Relaxed point defects in Y6LiMg22 (Fm-3m)

Each is one defect in a periodic cell, named by the atoms that it adds and removes. Nearby atoms may have rearranged, and its site needn't be the most stable one. Unless it was free, the lattice is the bulk crystal's, which may come from another functional.

One interstitial H atom (HLi2Mg44Y12), relaxed in r2SCAN with the lattice free:
59
Lattice="-7.0844 0.0094 7.0844 7.0784 0 7.0784 -0.0094 14.2105 0.0094" pbc="T T T"
Y -0.021 0.024 2.66
Mg -0.002 10.657 3.535
Mg -0.001 3.564 3.552
Y -0.005 7.107 4.357
Mg -2.406 4.706 4.688
Mg 2.402 4.689 4.672
Mg -2.402 9.515 4.678
Mg 2.4 9.519 4.673
Mg -1.654 1.665 5.391
Mg 1.658 1.665 5.416
Mg -1.66 12.547 5.413
Mg 1.658 12.55 5.416
Y 4.414 0.024 7.095
Y 7.044 2.694 7.108
Mg -3.538 3.546 7.077
Mg 3.522 3.564 7.075
Y -0.006 4.352 7.08
Y -2.73 7.112 7.081
Y 2.717 7.107 7.079
Y 0 9.877 7.074
Mg -3.542 10.66 7.079
Mg 3.539 10.657 7.076
Y -4.339 14.203 7.078
Li -0.014 14.212 7.088
H 5.909 1.177 8.244
Mg -1.66 1.671 8.734
Mg 1.683 1.665 8.728
Mg -5.429 5.435 8.736
Mg 5.419 5.412 8.733
Mg -5.424 8.778 8.743
Mg 5.416 8.767 8.737
Mg -1.666 12.542 8.74
Mg 1.661 12.547 8.734
Mg -4.689 2.413 9.478
Mg 4.667 2.416 9.486
Mg -2.404 4.698 9.478
Mg 2.386 4.706 9.48
Mg -2.408 9.525 9.482
Mg 2.396 9.515 9.476
Mg -4.688 11.808 9.479
Mg 4.673 11.805 9.479
Y -0.007 7.112 9.804
Mg -0.003 3.546 10.612
Mg -3.545 7.111 10.619
Mg 3.541 7.104 10.611
Mg -0.005 10.66 10.616
Mg -3.546 14.215 10.62
Mg 3.516 14.21 10.636
Y -0.004 14.203 11.412
Mg -2.404 2.413 11.763
Mg 2.387 2.409 11.765
Mg -2.405 11.808 11.762
Mg 2.399 11.795 11.753
Mg -1.663 5.435 12.503
Mg 1.651 5.432 12.501
Mg -1.669 8.778 12.498
Mg 1.657 8.769 12.495
Li -0.009 7.118 14.161
Y -0.001 11.421 14.153
